Relaxed surfaces of BeMoN2 (R3m)

Miller indices refer to the conventional cell with roughly a = 2.8 Å, c = 15.1 Å. A slab's termination, or an adsorbate's site, needn't be the most stable one. Unless it was free, the lattice is the bulk crystal's, which may come from another functional.

A (10-11) slab (6 Be, 6 Mo and 12 N atoms), relaxed in r2SCAN with the first 8 atoms held:
24
Lattice="2.8397 0 0 -1.4199 5.1029 0 0 0 27.9859" pbc="T T F"
Be 0 0.793 12.145
N 1.42 4.291 12.406
N 1.42 1.691 12.829
Mo 0 3.2 13.414
Be 1.42 1.188 14.572
N 0 4.686 14.833
N 0 2.086 15.256
Mo 1.42 3.595 15.841
Be 0 0.037 7.641
N 1.42 3.538 7.606
N 1.42 0.895 8.047
Mo 0 2.476 8.493
Be 1.42 0.415 9.71
N 0 3.886 9.989
N 0 1.311 10.412
Mo 1.42 2.799 10.982
Be 0 1.583 16.998
N 1.42 5.072 17.281
N 1.42 2.479 17.68
Mo 0 3.987 18.273
Be 1.42 1.94 19.501
N 1.42 0.32 19.8
N 0 2.847 20.057
Mo 1.42 4.249 20.66

A (11-20) slab (8 Be, 8 Mo and 16 N atoms), relaxed in r2SCAN:
32
Lattice="4.9185 0 0 1.6395 5.0366 0 0 0 24.519" pbc="T T F"
N 1.696 3.448 7.216
N 1.701 0.777 7.364
Mo 3.05 2.201 7.367
Be 1.93 5.002 7.559
N 4.131 0.758 8.718
Mo 0.742 2.199 8.655
N 4.059 3.393 8.709
Be 4.144 5.034 8.661
N 1.624 0.787 10.139
Mo 3.267 2.173 10.136
N 1.616 3.404 10.11
Be 0.004 0.002 10.154
Be 2.431 0.008 11.533
Mo 0.797 2.18 11.542
N 4.08 0.785 11.553
N 4.076 3.414 11.553
Be 4.891 0.008 12.986
N 1.621 0.785 12.966
Mo 3.256 2.18 12.977
N 1.617 3.414 12.966
Be 2.463 0.002 14.365
N 4.083 0.787 14.38
Mo 0.808 2.173 14.383
N 4.075 3.404 14.409
N 1.671 0.758 15.801
N 1.6 3.393 15.81
Mo 3.202 2.199 15.864
Be 1.684 5.034 15.858
Be 4.389 5.002 16.96
N 4.161 0.777 17.155
Mo 5.509 2.201 17.152
N 4.156 3.448 17.303

A (10-14) slab (14 Be, 14 Mo and 28 N atoms), relaxed in r2SCAN with the first 22 atoms held:
56
Lattice="5.6794 0 0 2.8397 6.01 0 0 0 29.0069" pbc="T T F"
Be 1.42 1.339 12.586
Be 4.26 1.339 12.586
N 2.84 0.241 12.849
N 5.679 0.241 12.849
Mo 4.26 4.634 12.775
Mo 7.099 4.634 12.775
N 1.42 2.702 13.473
N 4.26 2.702 13.473
Be 2.84 6.008 14.647
Be 5.679 6.008 14.647
Mo 2.84 3.293 14.836
Mo 5.679 3.293 14.836
N 4.26 4.91 14.91
N 7.099 4.91 14.91
N 2.84 1.36 15.534
N 5.679 1.36 15.534
Be 4.26 4.666 16.708
Be 7.099 4.666 16.708
Mo 1.42 1.951 16.897
Mo 4.26 1.951 16.897
N 2.84 3.568 16.971
N 5.679 3.568 16.971
N 5.679 0.858 7.399
Mo 1.364 1.298 8.618
Mo 4.316 1.298 8.618
N 2.84 2.887 8.704
Be 4.254 3.877 8.763
Be 7.105 3.877 8.763
N 5.68 2.992 8.883
N 4.27 5.399 9.325
N 7.09 5.399 9.325
Be 2.84 2.647 10.512
Be 5.68 2.694 10.55
Mo 2.84 5.976 10.7
Mo 5.68 5.978 10.706
N 1.428 1.57 10.781
N 4.252 1.57 10.781
N 2.84 4.036 11.4
N 5.679 4.049 11.441
N 1.42 0.029 17.599
N 4.26 0.013 17.599
Be 2.865 3.294 18.792
Be 5.654 3.294 18.792
Mo 2.844 0.611 18.96
Mo 5.675 0.611 18.96
N 4.259 2.227 18.965
N 1.42 2.222 19.106
N 2.842 4.676 19.668
N 5.677 4.676 19.668
Be 1.42 1.618 20.773
Mo 7.099 5.289 20.96
N 2.857 0.847 21.147
N 5.662 0.848 21.147
Mo 4.259 5.083 21.1
Be 4.259 1.886 21.412
N 4.259 3.488 21.9

A (01-15) slab (7 Be, 7 Mo and 14 N atoms), relaxed in r2SCAN with the first 10 atoms held:
28
Lattice="2.8397 0 0 1.4199 6.4937 0 0 0 27.1969" pbc="T T F"
N 1.42 3.967 11.251
N 2.84 0.372 11.496
Be 1.42 5.228 12.277
Mo 1.42 0.937 13.012
N 2.84 2.415 13.158
N 2.84 5.313 13.403
Be 2.84 3.676 14.185
Mo 1.42 5.878 14.92
N 1.42 0.862 15.066
N 1.42 3.761 15.311
N 2.839 0.488 7.383
Mo 2.839 5.648 7.443
N 2.839 3.62 7.746
Be 2.839 1.957 8.27
Mo 1.419 4.054 9.199
N 2.839 5.564 9.373
N 1.42 1.938 9.561
Be 1.42 0.361 10.359
Mo 2.84 2.497 11.093
Be 1.42 2.133 16.055
Mo 2.84 4.328 16.832
N 1.42 5.796 17
N 2.84 2.229 17.152
Be 2.84 0.619 18.052
Mo 1.42 2.694 18.638
N 1.42 0.722 19.022
N 2.84 4.15 18.999
Be 2.84 5.702 19.194

A (0001) slab (9 Be, 9 Mo and 18 N atoms), relaxed in r2SCAN with the first 18 atoms held:
36
Lattice="2.8397 0 0 1.4199 7.3778 0 0 0 29.6899" pbc="T T F"
Be 2.84 1.64 12.327
Be 1.42 4.099 12.327
Be 2.84 6.558 12.327
N 1.42 0.82 13.103
N 2.84 3.279 13.103
N 1.42 5.738 13.103
Mo 0 0 14.499
Mo 1.42 2.459 14.499
Mo 2.84 4.919 14.499
N 1.42 0.82 15.737
N 2.84 3.279 15.737
N 1.42 5.738 15.737
Be 1.42 0.82 17.363
Be 2.84 3.279 17.363
Be 1.42 5.738 17.363
N 0 0 18.14
N 1.42 2.459 18.14
N 2.84 4.919 18.14
Be 2.84 0.085 7.598
Be 2.84 4.917 7.572
N 2.84 6.583 7.905
N 1.42 4.206 8.022
N 2.84 1.565 8.198
Mo 2.84 3.253 9.375
Mo 1.42 0.829 9.506
Mo 1.42 5.739 9.487
N 2.84 1.68 10.709
N 1.42 4.088 10.663
N 2.84 6.527 10.714
Mo 2.84 1.625 19.457
Mo 1.42 4.107 19.594
Mo 2.84 6.551 19.607
N 2.84 0.089 20.83
N 2.84 4.915 20.752
N 1.42 2.341 20.895
Be 2.84 1.537 21.615
